Relaxed crystal structures

BaBr2F8 (I-4), relaxed in r2SCAN:
{"group": "I-4", "cell": {"a": 9.67, "c": 8.021}, "sites": [["Ba", "2a", 0, 0, 0], ["Ba", "2c", 0, 0.5, 0.25], ["Br", "8g", 0.1578, 0.2235, 0.6346], ["F", "8g", 0.0161, 0.8204, 0.7308], ["F", "8g", 0.0591, 0.7749, 0.2526], ["F", "8g", 0.085, 0.3825, 0.5321], ["F", "8g", 0.1598, 0.2457, 0.0434]]}

Ba7Cl2F12 (P-6), relaxed in r2SCAN:
{"group": "P-6", "cell": {"a": 10.637, "c": 4.167}, "sites": [["Ba", "1a", 0, 0, 0], ["Ba", "3j", 0.409, 0.2995, 0], ["Ba", "3k", 0.1128, 0.4015, 0.5], ["Cl", "1c", "1/3", "2/3", 0], ["Cl", "1f", "2/3", "1/3", 0.5], ["F", "3j", 0.4315, 0.0628, 0], ["F", "3j", 0.1549, 0.2766, 0], ["F", "3k", 0.3864, 0.4359, 0.5], ["F", "3k", 0.2158, 0.0981, 0.5]]}

Ba2IF3 (P4/nmm), relaxed in r2SCAN:
{"group": "P4/nmm", "origin": 2, "cell": {"a": 4.467, "c": 15.068}, "sites": [["Ba", "2c", 0.25, 0.25, 0.1011], ["Ba", "2c", 0.25, 0.25, 0.7011], ["I", "2c", 0.25, 0.25, 0.4053], ["F", "2a", 0.75, 0.25, 0], ["F", "4f", 0.75, 0.25, 0.2007]]}

BaSr2IF5 (P4/nmm), relaxed in r2SCAN:
{"group": "P4/nmm", "origin": 2, "cell": {"a": 4.209, "c": 21.488}, "sites": [["Sr", "2c", 0.25, 0.25, 0.066], ["Sr", "2c", 0.25, 0.25, 0.8019], ["Ba", "2c", 0.25, 0.25, 0.3373], ["I", "2c", 0.25, 0.25, 0.5778], ["F", "2a", 0.75, 0.25, 0], ["F", "4f", 0.75, 0.25, 0.1321], ["F", "4f", 0.75, 0.25, 0.2638]]}

Ba3IF5 (P4/nmm), relaxed in r2SCAN:
{"group": "P4/nmm", "origin": 2, "cell": {"a": 4.432, "c": 21.433}, "sites": [["Ba", "2c", 0.25, 0.25, 0.0715], ["Ba", "2c", 0.25, 0.25, 0.7855], ["Ba", "2c", 0.25, 0.25, 0.3548], ["I", "2c", 0.25, 0.25, 0.5688], ["F", "2a", 0.75, 0.25, 0], ["F", "4f", 0.75, 0.25, 0.1429], ["F", "4f", 0.75, 0.25, 0.2851]]}

BaSnF4 (P4/nmm), relaxed in r2SCAN:
{"group": "P4/nmm", "origin": 2, "cell": {"a": 4.33, "c": 11.131}, "sites": [["Ba", "2c", 0.25, 0.25, 0.3662], ["Sn", "2c", 0.25, 0.25, 0.8722], ["F", "2b", 0.75, 0.25, 0.5], ["F", "4f", 0.75, 0.25, 0.187], ["F", "2c", 0.25, 0.25, 0.6859]]}

Ba7I2F12 (P-6), relaxed in r2SCAN:
{"group": "P-6", "cell": {"a": 10.826, "c": 4.305}, "sites": [["Ba", "1a", 0, 0, 0], ["Ba", "3j", 0.3982, 0.307, 0], ["Ba", "3k", 0.0926, 0.3849, 0.5], ["I", "1c", "1/3", "2/3", 0], ["I", "1f", "2/3", "1/3", 0.5], ["F", "3j", 0.4279, 0.0669, 0], ["F", "3j", 0.144, 0.272, 0], ["F", "3k", 0.3855, 0.4349, 0.5], ["F", "3k", 0.2095, 0.1025, 0.5]]}

Ba6CaI2F12 (P-6), relaxed in r2SCAN:
{"group": "P-6", "cell": {"a": 10.61, "c": 4.307}, "sites": [["Ca", "1a", 0, 0, 0], ["Ba", "3j", 0.3914, 0.3015, 0], ["Ba", "3k", 0.0907, 0.3765, 0.5], ["I", "1c", "1/3", "2/3", 0], ["I", "1f", "2/3", "1/3", 0.5], ["F", "3j", 0.4274, 0.0643, 0], ["F", "3j", 0.1218, 0.241, 0], ["F", "3k", 0.3793, 0.4332, 0.5], ["F", "3k", 0.2035, 0.1055, 0.5]]}

Ba3Sr4IClF12 (P-6), relaxed in r2SCAN:
{"group": "P-6", "cell": {"a": 10.348, "c": 4.183}, "sites": [["Sr", "1a", 0, 0, 0], ["Sr", "3j", 0.4219, 0.3193, 0], ["Ba", "3k", 0.0969, 0.3726, 0.5], ["I", "1c", "1/3", "2/3", 0], ["Cl", "1f", "2/3", "1/3", 0.5], ["F", "3j", 0.4266, 0.0826, 0], ["F", "3j", 0.1637, 0.2673, 0], ["F", "3k", 0.4042, 0.4323, 0.5], ["F", "3k", 0.1972, 0.1004, 0.5]]}

Ba3Sr4IClF12 (P-6), relaxed in r2SCAN:
{"group": "P-6", "cell": {"a": 10.424, "c": 4.044}, "sites": [["Sr", "1a", 0, 0, 0], ["Ba", "3j", 0.3864, 0.2932, 0], ["Sr", "3k", 0.1082, 0.4039, 0.5], ["Cl", "1c", "1/3", "2/3", 0], ["I", "1f", "2/3", "1/3", 0.5], ["F", "3j", 0.4294, 0.0486, 0], ["F", "3j", 0.132, 0.2686, 0], ["F", "3k", 0.3706, 0.4424, 0.5], ["F", "3k", 0.2065, 0.0929, 0.5]]}

Ba4Sr3IClF12 (P-6), relaxed in r2SCAN:
{"group": "P-6", "cell": {"a": 10.449, "c": 4.2}, "sites": [["Ba", "1a", 0, 0, 0], ["Sr", "3j", 0.4243, 0.3206, 0], ["Ba", "3k", 0.0965, 0.3774, 0.5], ["I", "1c", "1/3", "2/3", 0], ["Cl", "1f", "2/3", "1/3", 0.5], ["F", "3j", 0.4272, 0.0832, 0], ["F", "3j", 0.1728, 0.2813, 0], ["F", "3k", 0.4081, 0.4335, 0.5], ["F", "3k", 0.2078, 0.1045, 0.5]]}

Ba12Br5F19 (P-62m), relaxed in r2SCAN:
{"group": "P-62m", "cell": {"a": 14.154, "c": 4.365}, "sites": [["Ba", "6k", 0.1671, 0.4702, 0.5], ["Ba", "3f", 0.1795, 0, 0], ["Ba", "3f", 0.6173, 0, 0], ["Br", "2c", "1/3", "2/3", 0], ["Br", "3g", 0.8073, 0, 0.5], ["F", "6j", 0.1853, 0.3768, 0], ["F", "6k", 0.3678, 0.492, 0.5], ["F", "3f", 0.4319, 0, 0], ["F", "3g", 0.2769, 0, 0.5], ["F", "1a", 0, 0, 0]]}

Ba7I2F12 (I4/mmm), relaxed in r2SCAN:
{"group": "I4/mmm", "cell": {"a": 4.424, "c": 49.14}, "sites": [["Ba", "2a", 0, 0, 0], ["Ba", "4e", 0, 0, 0.4376], ["Ba", "4e", 0, 0, 0.1249], ["Ba", "4e", 0, 0, 0.3137], ["I", "4e", 0, 0, 0.2198], ["F", "8g", 0, 0.5, 0.0312], ["F", "8g", 0, 0.5, 0.0937], ["F", "8g", 0, 0.5, 0.1558]]}

Ba7I2F12 (P-3m1), relaxed in r2SCAN:
{"group": "P-3m1", "cell": {"a": 4.443, "c": 29.287}, "sites": [["Ba", "1a", 0, 0, 0], ["Ba", "2d", "1/3", "2/3", 0.1205], ["Ba", "2d", "1/3", "2/3", 0.7589], ["Ba", "2c", 0, 0, 0.3625], ["I", "2d", "1/3", "2/3", 0.4372], ["F", "2d", "1/3", "2/3", 0.0294], ["F", "2c", 0, 0, 0.0911], ["F", "2d", "1/3", "2/3", 0.85], ["F", "2d", "1/3", "2/3", 0.2117], ["F", "2c", 0, 0, 0.2709], ["F", "2d", "1/3", "2/3", 0.668]]}
